Relaxed structures: Fr2AgF6

In Fr2AgF6, one Ag atom in 4 was replaced by Cu, Zn or Hg. All runs used one cell of 36 atoms, in which the atoms and the lattice relaxed.

Fr2AgF6 (Fm-3m), relaxed in r2SCAN+rVV10:
{"group": "Fm-3m", "cell": {"a": 9.091}, "sites": [["Ag", "4a", 0, 0, 0], ["F", "24e", 0, 0, 0.218], ["Fr", "8c", 0.25, 0.25, 0.25]]}

Fr2AgF6 (Fm-3m), relaxed in HSE06:
{"group": "Fm-3m", "cell": {"a": 9.389}, "sites": [["Ag", "4a", 0, 0, 0], ["F", "24e", 0, 0, 0.21], ["Fr", "8c", 0.25, 0.25, 0.25]]}

Cu substituting for Ag in Fr2AgF6 (Fm-3m), 1 in 4, spin-polarized, relaxed in r2SCAN:
{"group": "Pm-3m", "cell": {"a": 9.235}, "sites": [["Ag", "3c", 0, 0.5, 0.5], ["Cu", "1a", 0, 0, 0], ["F", "6e", 0, 0, 0.2018], ["F", "6f", 0.2054, 0.5, 0.5], ["F", "12h", 0, 0.2835, 0.5], ["Fr", "8g", 0.2406, 0.2406, 0.2406]]}

Cu substituting for Ag in Fr2AgF6 (Fm-3m), 1 in 4, spin-polarized, relaxed in PBEsol (doubtful):
{"group": "Pm-3m", "cell": {"a": 9.177}, "sites": [["Ag", "3c", 0, 0.5, 0.5], ["Cu", "1a", 0, 0, 0], ["F", "6e", 0, 0, 0.2035], ["F", "6f", 0.2069, 0.5, 0.5], ["F", "12h", 0, 0.2818, 0.5], ["Fr", "8g", 0.2407, 0.2407, 0.2407]]}

Cu substituting for Ag in Fr2AgF6 (Fm-3m), 1 in 4, spin-polarized, relaxed in r2SCAN+rVV10:
{"group": "Pm-3m", "cell": {"a": 9.089}, "sites": [["Ag", "3c", 0, 0.5, 0.5], ["Cu", "1a", 0, 0, 0], ["F", "6e", 0, 0, 0.205], ["F", "6f", 0.2088, 0.5, 0.5], ["F", "12h", 0, 0.2802, 0.5], ["Fr", "8g", 0.2415, 0.2415, 0.2415]]}

Cu substituting for Ag in Fr2AgF6 (Fm-3m), 1 in 4, spin-polarized, relaxed in HSE06:
{"group": "Pm-3m", "cell": {"a": 9.416}, "sites": [["Ag", "3c", 0, 0.5, 0.5], ["Cu", "1a", 0, 0, 0], ["F", "6e", 0, 0, 0.2017], ["F", "6f", 0.1994, 0.5, 0.5], ["F", "12h", 0, 0.2912, 0.5], ["Fr", "8g", 0.2343, 0.2343, 0.2343]]}

Zn substituting for Ag in Fr2AgF6 (Fm-3m), 1 in 4, relaxed in r2SCAN:
{"group": "Pm-3m", "cell": {"a": 9.246}, "sites": [["Ag", "3c", 0, 0.5, 0.5], ["F", "6e", 0, 0, 0.2114], ["F", "6f", 0.2054, 0.5, 0.5], ["F", "12h", 0, 0.2863, 0.5], ["Fr", "8g", 0.2367, 0.2367, 0.2367], ["Zn", "1a", 0, 0, 0]]}

Zn substituting for Ag in Fr2AgF6 (Fm-3m), 1 in 4, relaxed in PBEsol:
{"group": "Pm-3m", "cell": {"a": 9.191}, "sites": [["Ag", "3c", 0, 0.5, 0.5], ["F", "6e", 0, 0, 0.2133], ["F", "6f", 0.2071, 0.5, 0.5], ["F", "12h", 0, 0.2855, 0.5], ["Fr", "8g", 0.2362, 0.2362, 0.2362], ["Zn", "1a", 0, 0, 0]]}

Zn substituting for Ag in Fr2AgF6 (Fm-3m), 1 in 4, relaxed in r2SCAN+rVV10:
{"group": "Pm-3m", "cell": {"a": 9.096}, "sites": [["Ag", "3c", 0, 0.5, 0.5], ["F", "6e", 0, 0, 0.2144], ["F", "6f", 0.2095, 0.5, 0.5], ["F", "12h", 0, 0.2833, 0.5], ["Fr", "8g", 0.2385, 0.2385, 0.2385], ["Zn", "1a", 0, 0, 0]]}

Zn substituting for Ag in Fr2AgF6 (Fm-3m), 1 in 4, relaxed in HSE06:
{"group": "Pm-3m", "cell": {"a": 9.515}, "sites": [["Ag", "3c", 0, 0.5, 0.5], ["F", "6e", 0, 0, 0.2166], ["F", "6f", 0.1971, 0.5, 0.5], ["F", "12h", 0, 0.298, 0.5], ["Fr", "8g", 0.225, 0.225, 0.225], ["Zn", "1a", 0, 0, 0]]}

Hg substituting for Ag in Fr2AgF6 (Fm-3m), 1 in 4, relaxed in r2SCAN:
{"group": "Pm-3m", "cell": {"a": 9.256}, "sites": [["Ag", "3c", 0, 0.5, 0.5], ["F", "6e", 0, 0, 0.2315], ["F", "6f", 0.215, 0.5, 0.5], ["F", "12h", 0, 0.2893, 0.5], ["Fr", "8g", 0.2463, 0.2463, 0.2463], ["Hg", "1a", 0, 0, 0]]}

Hg substituting for Ag in Fr2AgF6 (Fm-3m), 1 in 4, relaxed in PBEsol:
{"group": "Pm-3m", "cell": {"a": 9.199}, "sites": [["Ag", "3c", 0, 0.5, 0.5], ["F", "6e", 0, 0, 0.2314], ["F", "6f", 0.2157, 0.5, 0.5], ["F", "12h", 0, 0.2872, 0.5], ["Fr", "8g", 0.2478, 0.2478, 0.2478], ["Hg", "1a", 0, 0, 0]]}

Hg substituting for Ag in Fr2AgF6 (Fm-3m), 1 in 4, relaxed in r2SCAN+rVV10:
{"group": "Pm-3m", "cell": {"a": 9.114}, "sites": [["Ag", "3c", 0, 0.5, 0.5], ["F", "6e", 0, 0, 0.2339], ["F", "6f", 0.2173, 0.5, 0.5], ["F", "12h", 0, 0.2854, 0.5], ["Fr", "8g", 0.2478, 0.2478, 0.2478], ["Hg", "1a", 0, 0, 0]]}

Hg substituting for Ag in Fr2AgF6 (Fm-3m), 1 in 4, relaxed in HSE06:
{"group": "Pm-3m", "cell": {"a": 9.533}, "sites": [["Ag", "3c", 0, 0.5, 0.5], ["F", "6e", 0, 0, 0.2401], ["F", "6f", 0.2041, 0.5, 0.5], ["F", "12h", 0, 0.3014, 0.5], ["Fr", "8g", 0.2315, 0.2315, 0.2315], ["Hg", "1a", 0, 0, 0]]}
